Relaxed structures: Im-3m Li(100) on I4/mmm Ba2ZrS4(001)

2 cells of Li(100) on 1 of Ba2ZrS4(001), with [011] along [010]; the film is strained by +0.9% and +0.9% in the plane and −1.3% along its normal. The learned potential PET-MAD placed the film on the substrate, for up to three pairs of terminations. DFT then relaxed up to 6 Å on each side of the interface, with the rest of the substrate held and the rest of the film rigid, and the same atoms of each slab alone.

The interface (6 Ba, 14 Li, 12 S and 3 Zr atoms), relaxed in r2SCAN+rVV10:
35
Lattice="4.9585 0 0 0 4.9585 0 0 0 46.08" pbc="T T F"
S 4.952 4.953 6.534
Ba 2.486 2.478 6.968
S 0.006 2.477 9.107
Zr 0.003 4.956 9.072
S 2.48 4.956 9.107
Ba 2.479 2.479 11.343
S 0 0 11.686
S 2.479 2.479 14.409
Ba 0 0 14.752
S 2.479 0 16.989
S 0 2.479 16.989
Zr 2.479 2.479 16.989
Ba 0 0 19.225
S 2.479 2.479 19.568
S 0 0 22.291
Ba 2.479 2.479 22.634
Zr 4.957 0.001 24.797
S 2.479 0.002 24.894
S 4.956 2.479 24.894
Ba 2.474 2.484 26.84
S 0.005 4.953 27.576
Li 0.986 0.928 29.523
Li 4.037 3.965 29.522
Li 3.581 1.372 31.285
Li 1.44 3.523 31.289
Li 1.171 1.112 32.822
Li 3.85 3.783 32.822
Li 3.75 1.208 34.566
Li 1.271 3.687 34.566
Li 1.268 1.21 36.229
Li 3.748 3.689 36.229
Li 3.747 1.215 37.873
Li 1.267 3.694 37.873
Li 1.264 1.217 39.698
Li 3.743 3.696 39.698

The slab of I4/mmm Ba2ZrS4(001) alone (6 Ba, 12 S and 3 Zr atoms), relaxed in r2SCAN+rVV10:
21
Lattice="4.9585 0 0 0 4.9585 0 0 0 34.56" pbc="T T F"
S 4.952 4.953 6.824
Ba 2.486 2.478 7.259
S 0.006 2.477 9.398
Zr 0.003 4.956 9.362
S 2.48 4.956 9.397
Ba 2.479 2.479 11.633
S 0 0 11.976
S 2.479 2.479 14.7
Ba 0 0 15.043
S 2.479 0 17.279
S 0 2.479 17.279
Zr 2.479 2.479 17.279
Ba 0 0 19.515
S 2.479 2.479 19.858
S 0 0 22.582
Ba 2.479 2.479 22.924
S 0.003 2.477 25.154
S 2.479 4.957 25.153
Zr 4.957 4.956 25.2
Ba 2.479 2.477 27.299
S 0.005 4.956 27.736

The strained slab of Im-3m Li(100) alone (14 Li atoms), relaxed in r2SCAN+rVV10:
14
Lattice="4.9585 0 0 0 4.9585 0 0 0 24" pbc="T T F"
Li 1.269 1.201 6.812
Li 3.749 3.678 6.814
Li 3.75 1.201 8.645
Li 1.272 3.681 8.647
Li 1.273 1.203 10.301
Li 3.752 3.683 10.303
Li 3.753 1.203 11.982
Li 1.274 3.683 11.982
Li 1.271 1.206 13.645
Li 3.75 3.685 13.645
Li 3.749 1.211 15.289
Li 1.27 3.69 15.289
Li 1.267 1.212 17.113
Li 3.746 3.692 17.113
